Relaxed structures: P63/mmc RhTe(10-10) on Pmc21 AlGaN2(100) [wurtzite (11-20)]

4 cells of RhTe(10-10) on 3 of AlGaN2(100), with [0001] along [010]; the film is strained by −4.5% and −4.7% in the plane and +5.5% along its normal. The learned potential PET-MAD placed the film on the substrate, for up to three pairs of terminations. DFT then relaxed up to 6 Å on each side of the interface, with the rest of the substrate held and the rest of the film rigid, and the same atoms of each slab alone.

The interface (36 Al, 36 Ga, 72 N, 32 Rh and 32 Te atoms), relaxed in r2SCAN+rVV10:
208
Lattice="0 5.4351 0 -15.2632 0 0 0 0 46.08" pbc="T T F"
N -14.648 0.947 6.862
N -9.56 0.947 6.862
N -4.472 0.947 6.862
N -12.105 4.485 6.862
N -7.017 4.485 6.862
N -1.93 4.485 6.862
Ga -12.839 0.736 7.042
Ga -7.752 0.736 7.042
Ga -2.664 0.736 7.042
Ga -10.296 4.695 7.042
Ga -5.208 4.695 7.042
Ga -0.12 4.695 7.042
Al -15.259 1.836 8.37
N -12.06 1.845 8.395
Al -10.171 1.836 8.37
N -6.972 1.845 8.395
Al -5.084 1.836 8.37
N -1.884 1.845 8.395
N -14.607 3.588 8.396
Al -12.718 3.597 8.369
N -9.519 3.588 8.396
Al -7.631 3.597 8.369
N -4.431 3.588 8.396
Al -2.543 3.597 8.369
Ga -12.723 0.906 9.995
Ga -7.635 0.906 9.995
Ga -2.547 0.906 9.995
N -14.685 0.953 9.972
N -9.597 0.953 9.972
N -4.509 0.953 9.972
N -12.142 4.481 9.971
Ga -10.18 4.528 9.996
N -7.054 4.481 9.971
Ga -5.092 4.528 9.996
N -1.966 4.481 9.971
Ga -0.004 4.528 9.996
N -12.069 1.85 11.545
Al -10.177 1.818 11.546
N -6.981 1.85 11.545
Al -5.09 1.818 11.546
N -1.894 1.85 11.545
Al -0.002 1.818 11.546
N -14.614 3.585 11.545
Al -12.722 3.617 11.546
N -9.526 3.585 11.545
Al -7.634 3.617 11.546
N -4.438 3.585 11.545
Al -2.546 3.617 11.546
N -14.683 0.944 13.114
Ga -12.722 0.915 13.114
N -9.595 0.944 13.114
Ga -7.634 0.915 13.114
N -4.507 0.944 13.114
Ga -2.546 0.915 13.114
N -12.139 4.491 13.114
Ga -10.178 4.52 13.114
N -7.051 4.491 13.114
Ga -5.09 4.52 13.114
N -1.963 4.491 13.114
Ga -0.002 4.52 13.114
Al -10.176 1.816 14.685
Al -5.088 1.816 14.685
Al 0 1.816 14.685
N -12.064 1.854 14.685
N -6.976 1.854 14.685
N -1.889 1.854 14.685
N -14.608 3.581 14.685
Al -12.72 3.619 14.685
N -9.52 3.581 14.685
Al -7.632 3.619 14.685
N -4.433 3.581 14.685
Al -2.544 3.619 14.685
N -14.683 0.944 16.256
Ga -12.722 0.915 16.256
N -9.595 0.944 16.256
Ga -7.634 0.915 16.256
N -4.507 0.944 16.256
Ga -2.546 0.915 16.256
N -12.139 4.491 16.256
Ga -10.178 4.52 16.256
N -7.051 4.491 16.256
Ga -5.09 4.52 16.256
N -1.963 4.491 16.256
Ga -0.002 4.52 16.256
Al -10.176 1.816 17.826
Al -5.088 1.816 17.826
Al 0 1.816 17.826
N -12.064 1.854 17.826
N -6.976 1.854 17.826
N -1.889 1.854 17.826
N -14.608 3.581 17.826
Al -12.72 3.619 17.826
N -9.52 3.581 17.826
Al -7.632 3.619 17.826
N -4.433 3.581 17.826
Al -2.544 3.619 17.826
N -14.673 0.935 19.377
Ga -12.714 0.919 19.418
N -9.595 0.942 19.389
Ga -7.634 0.917 19.391
N -4.501 0.94 19.408
Ga -2.547 0.904 19.389
Ga -15.255 4.518 19.391
N -12.138 4.492 19.416
Ga -10.183 4.524 19.39
N -7.045 4.502 19.376
Ga -5.09 4.518 19.398
N -1.955 4.486 19.397
Al -15.24 1.809 20.936
N -6.978 1.861 20.936
N -14.601 3.576 20.937
Al -7.633 3.625 20.933
N -12.065 1.846 21.012
Al -10.177 1.824 20.951
Al -5.095 1.818 20.984
N -1.881 1.827 20.973
Al -12.715 3.621 21.007
N -9.527 3.593 20.953
N -4.427 3.583 20.965
Al -2.539 3.595 20.955
Ga -2.572 0.843 22.492
N -14.646 0.908 22.474
N -9.589 0.947 22.509
Ga -7.628 0.942 22.541
Ga -15.22 4.501 22.539
Ga -10.182 4.533 22.53
N -7.041 4.534 22.468
Ga -5.097 4.525 22.545
N -1.919 4.46 22.526
Ga -12.689 0.916 22.637
N -4.504 0.932 22.586
N -12.132 4.491 22.617
Al -15.229 1.857 23.947
Al -10.175 1.9 24.011
N -6.993 1.904 24.03
N -14.616 3.534 24.032
N -4.336 3.506 23.976
Al -2.504 3.519 24.02
Al -7.625 3.582 23.964
N -1.844 1.743 24.075
Al -5.19 1.881 24.12
N -9.461 3.594 24.06
N -11.996 1.894 24.198
Al -12.793 3.567 24.18
Te -10.116 5.182 25.77
Te -2.547 0.819 25.858
Te -14.318 0.565 26.048
Rh -3.898 4.086 25.995
Te -6.37 4.969 25.995
Rh -11.961 1.575 26.547
Rh -12.395 4.283 26.657
Rh -4.791 1.508 26.774
Rh -1.105 4.438 26.923
Rh -9.033 1.512 27.374
Rh -8.421 4.268 27.505
Rh -0.873 1.747 27.578
Te -6.773 2.478 28.249
Te -3.061 3.035 28.243
Te -14.343 3.446 28.24
Te -10.671 3.16 28.325
Te -12.505 0.726 29.204
Te -4.883 0.138 29.455
Te -1.086 0.208 29.613
Te -8.814 0.25 29.624
Rh -6.864 4.095 30.335
Rh -14.516 1.955 30.38
Rh -10.988 4.537 30.619
Rh -14.137 4.655 30.625
Rh -10.642 1.793 30.715
Rh -3.009 4.213 30.659
Rh -6.781 1.409 30.824
Rh -3.06 1.498 30.906
Te -12.577 2.925 32.019
Te -8.762 2.925 32.019
Te -4.946 2.925 32.019
Te -1.13 2.925 32.019
Te -14.485 0.207 33.11
Te -10.669 0.207 33.11
Te -6.853 0.207 33.11
Te -3.038 0.207 33.11
Rh -12.579 1.563 34.397
Rh -8.763 1.563 34.397
Rh -4.947 1.563 34.397
Rh -1.131 1.563 34.397
Rh -12.576 4.285 34.397
Rh -8.761 4.285 34.397
Rh -4.945 4.285 34.397
Rh -1.129 4.285 34.397
Te -14.485 2.924 35.65
Te -10.669 2.924 35.65
Te -6.853 2.924 35.65
Te -3.038 2.924 35.65
Te -12.578 0.205 36.799
Te -8.762 0.205 36.799
Te -4.946 0.205 36.799
Te -1.131 0.205 36.799
Rh -14.486 1.593 37.93
Rh -10.67 1.593 37.93
Rh -6.854 1.593 37.93
Rh -3.039 1.593 37.93
Rh -14.481 4.25 37.933
Rh -10.665 4.25 37.933
Rh -6.849 4.25 37.933
Rh -3.034 4.25 37.933
Te -12.575 2.921 39.31
Te -8.759 2.921 39.31
Te -4.943 2.921 39.31
Te -1.127 2.921 39.31

The strained slab of P63/mmc RhTe(10-10) alone (32 Rh and 32 Te atoms), relaxed in r2SCAN+rVV10:
64
Lattice="0 5.4351 0 -15.2632 0 0 0 0 26.88" pbc="T T F"
Te -14.478 0.258 6.769
Te -10.662 0.258 6.769
Te -6.846 0.258 6.769
Te -3.03 0.258 6.769
Rh -12.57 1.601 8.104
Rh -8.754 1.601 8.104
Rh -4.938 1.601 8.104
Rh -1.122 1.601 8.104
Rh -12.57 4.349 8.104
Rh -8.754 4.349 8.104
Rh -4.939 4.349 8.104
Rh -1.123 4.349 8.104
Te -14.478 2.975 9.23
Te -10.662 2.975 9.23
Te -6.846 2.975 9.23
Te -3.03 2.975 9.23
Te -12.57 0.258 10.369
Te -8.754 0.258 10.369
Te -4.939 0.258 10.369
Te -1.123 0.258 10.369
Rh -14.478 1.614 11.607
Rh -10.662 1.614 11.607
Rh -6.847 1.614 11.607
Rh -3.031 1.614 11.607
Rh -14.478 4.336 11.605
Rh -10.662 4.336 11.605
Rh -6.846 4.336 11.605
Rh -3.03 4.336 11.605
Te -12.57 2.976 12.894
Te -8.754 2.976 12.894
Te -4.939 2.976 12.894
Te -1.123 2.976 12.894
Te -14.478 0.258 13.985
Te -10.662 0.258 13.985
Te -6.846 0.258 13.985
Te -3.03 0.258 13.985
Rh -12.571 1.614 15.272
Rh -8.756 1.614 15.272
Rh -4.94 1.614 15.272
Rh -1.124 1.614 15.272
Rh -12.569 4.336 15.271
Rh -8.753 4.336 15.271
Rh -4.937 4.336 15.271
Rh -1.122 4.336 15.271
Te -14.478 2.975 16.524
Te -10.662 2.975 16.524
Te -6.846 2.975 16.524
Te -3.03 2.975 16.524
Te -12.571 0.256 17.674
Te -8.755 0.256 17.674
Te -4.939 0.256 17.674
Te -1.123 0.256 17.674
Rh -14.479 1.644 18.805
Rh -10.663 1.644 18.805
Rh -6.847 1.644 18.805
Rh -3.031 1.644 18.805
Rh -14.474 4.302 18.808
Rh -10.658 4.302 18.808
Rh -6.842 4.302 18.808
Rh -3.026 4.302 18.808
Te -12.568 2.973 20.184
Te -8.752 2.973 20.184
Te -4.936 2.973 20.184
Te -1.12 2.973 20.184

The interface (36 Al, 36 Ga, 72 N, 32 Rh and 32 Te atoms), relaxed in r2SCAN+rVV10:
208
Lattice="0 5.4351 0 -15.2632 0 0 0 0 46.08" pbc="T T F"
N -12.029 1.844 6.808
N -6.941 1.844 6.808
N -1.853 1.844 6.808
N -14.574 3.591 6.808
N -9.486 3.591 6.808
N -4.398 3.591 6.808
Al -10.269 1.993 7.019
Al -5.181 1.993 7.019
Al -0.094 1.993 7.019
Al -12.814 3.441 7.023
Al -7.726 3.441 7.023
Al -2.639 3.441 7.023
Ga -12.71 0.9 8.324
Ga -7.622 0.9 8.324
Ga -2.534 0.9 8.324
Ga -15.253 4.534 8.325
Ga -10.166 4.534 8.325
Ga -5.078 4.534 8.325
N -14.666 0.937 8.376
N -9.578 0.937 8.376
N -4.49 0.937 8.376
N -12.123 4.497 8.377
N -7.035 4.497 8.377
N -1.947 4.497 8.377
N -12.069 1.841 9.942
N -6.981 1.841 9.942
N -1.893 1.841 9.942
N -14.613 3.593 9.942
N -9.526 3.593 9.942
N -4.438 3.593 9.942
Al -15.261 1.819 9.966
Al -10.173 1.819 9.966
Al -5.085 1.819 9.966
Al -12.718 3.615 9.967
Al -7.63 3.615 9.967
Al -2.542 3.615 9.967
N -14.675 0.94 11.519
Ga -12.716 0.913 11.516
N -9.587 0.94 11.519
Ga -7.629 0.913 11.516
N -4.5 0.94 11.519
Ga -2.541 0.913 11.516
Ga -15.26 4.521 11.516
N -12.131 4.494 11.52
Ga -10.172 4.521 11.516
N -7.043 4.494 11.52
Ga -5.084 4.521 11.516
N -1.956 4.494 11.52
Al -10.176 1.816 13.085
Al -5.088 1.816 13.085
Al 0 1.816 13.085
N -12.064 1.854 13.085
N -6.976 1.854 13.085
N -1.889 1.854 13.085
N -14.608 3.581 13.085
Al -12.72 3.619 13.085
N -9.52 3.581 13.085
Al -7.632 3.619 13.085
N -4.433 3.581 13.085
Al -2.544 3.619 13.085
N -14.683 0.944 14.655
Ga -12.722 0.915 14.655
N -9.595 0.944 14.655
Ga -7.634 0.915 14.655
N -4.507 0.944 14.655
Ga -2.546 0.915 14.655
N -12.139 4.491 14.655
Ga -10.178 4.52 14.655
N -7.051 4.491 14.655
Ga -5.09 4.52 14.655
N -1.963 4.491 14.655
Ga -0.002 4.52 14.655
Al -10.176 1.816 16.226
Al -5.088 1.816 16.226
Al 0 1.816 16.226
N -12.064 1.854 16.226
N -6.976 1.854 16.226
N -1.889 1.854 16.226
N -14.608 3.581 16.226
Al -12.72 3.619 16.226
N -9.52 3.581 16.226
Al -7.632 3.619 16.226
N -4.433 3.581 16.226
Al -2.544 3.619 16.226
N -14.683 0.944 17.797
Ga -12.722 0.915 17.797
N -9.595 0.944 17.797
Ga -7.634 0.915 17.797
N -4.507 0.944 17.797
Ga -2.546 0.915 17.797
N -12.139 4.491 17.797
Ga -10.178 4.52 17.797
N -7.051 4.491 17.797
Ga -5.09 4.52 17.797
N -1.963 4.491 17.797
Ga -0.002 4.52 17.797
Al -10.178 1.823 19.366
N -6.98 1.849 19.369
Al -5.087 1.813 19.361
N -1.895 1.843 19.383
Al -0.007 1.819 19.365
N -12.069 1.857 19.355
N -14.612 3.586 19.369
Al -12.719 3.622 19.361
N -9.527 3.593 19.383
Al -7.638 3.617 19.365
N -4.437 3.578 19.355
Al -2.546 3.613 19.366
N -14.681 0.949 20.94
Ga -12.716 0.92 20.919
Ga -7.648 0.906 20.927
N -4.503 0.93 20.909
N -9.596 0.955 20.929
N -12.135 4.506 20.909
N -7.05 4.487 20.94
Ga -5.085 4.516 20.918
N -1.964 4.481 20.929
Ga -0.016 4.53 20.927
Ga -2.546 0.904 20.974
Ga -10.178 4.532 20.974
Al -10.169 1.83 22.529
N -6.963 1.838 22.509
Al -5.072 1.787 22.496
Al -0.021 1.846 22.484
N -12.062 1.887 22.469
N -4.431 3.549 22.469
N -14.594 3.599 22.51
Al -12.704 3.65 22.496
Al -7.652 3.591 22.484
Al -2.538 3.607 22.529
N -1.89 1.842 22.571
N -9.522 3.594 22.572
Ga -12.701 0.882 23.979
N -9.551 0.923 24.009
Ga -7.708 0.868 24
N -4.485 0.873 23.979
N -1.919 4.514 24.009
N -12.116 4.564 23.979
Ga -5.07 4.555 23.978
Ga -0.077 4.57 24
N -14.634 0.959 24.058
N -7.003 4.479 24.057
Ga -2.598 0.819 24.159
Ga -10.229 4.619 24.159
Te -0.069 2.232 25.733
Te -7.701 3.208 25.733
Te -4.171 2.92 25.949
Te -11.802 2.521 25.95
Rh -2.226 1.386 26.747
Rh -9.857 4.054 26.751
Rh -6.081 1.521 27.133
Rh -13.712 3.919 27.137
Rh -9.939 1.345 27.306
Rh -2.309 4.095 27.305
Rh -13.626 1.251 27.445
Rh -5.994 4.19 27.443
Te -7.972 0.106 28.337
Te -4.075 0.204 28.274
Te -11.707 5.238 28.279
Te -0.341 5.334 28.334
Te -9.821 2.701 29.508
Te -2.19 2.74 29.508
Te -6.008 2.69 29.555
Te -13.641 2.752 29.556
Rh -0.279 1.305 30.628
Rh -7.911 4.135 30.633
Rh -4.076 1.311 30.673
Rh -11.709 4.127 30.68
Rh -11.725 1.402 30.854
Rh -7.922 1.405 30.854
Rh -4.094 4.037 30.861
Rh -0.29 4.035 30.856
Te -13.633 0.003 32.05
Te -9.817 0.003 32.05
Te -6.001 0.003 32.05
Te -2.186 0.003 32.05
Te -11.725 2.72 33.141
Te -7.909 2.72 33.141
Te -4.093 2.72 33.141
Te -0.277 2.72 33.141
Rh -13.632 1.363 34.427
Rh -9.816 1.363 34.427
Rh -6 1.363 34.427
Rh -2.184 1.363 34.427
Rh -13.634 4.076 34.428
Rh -9.818 4.076 34.428
Rh -6.003 4.076 34.428
Rh -2.187 4.076 34.428
Te -11.725 0.002 35.68
Te -7.909 0.002 35.68
Te -4.093 0.002 35.68
Te -0.277 0.002 35.68
Te -13.633 2.718 36.83
Te -9.818 2.718 36.83
Te -6.002 2.718 36.83
Te -2.186 2.718 36.83
Rh -11.721 1.329 37.963
Rh -7.905 1.329 37.963
Rh -4.089 1.329 37.963
Rh -0.273 1.329 37.963
Rh -11.726 4.106 37.961
Rh -7.91 4.106 37.961
Rh -4.094 4.106 37.961
Rh -0.278 4.106 37.961
Te -13.63 0 39.34
Te -9.815 0 39.34
Te -5.999 0 39.34
Te -2.183 0 39.34
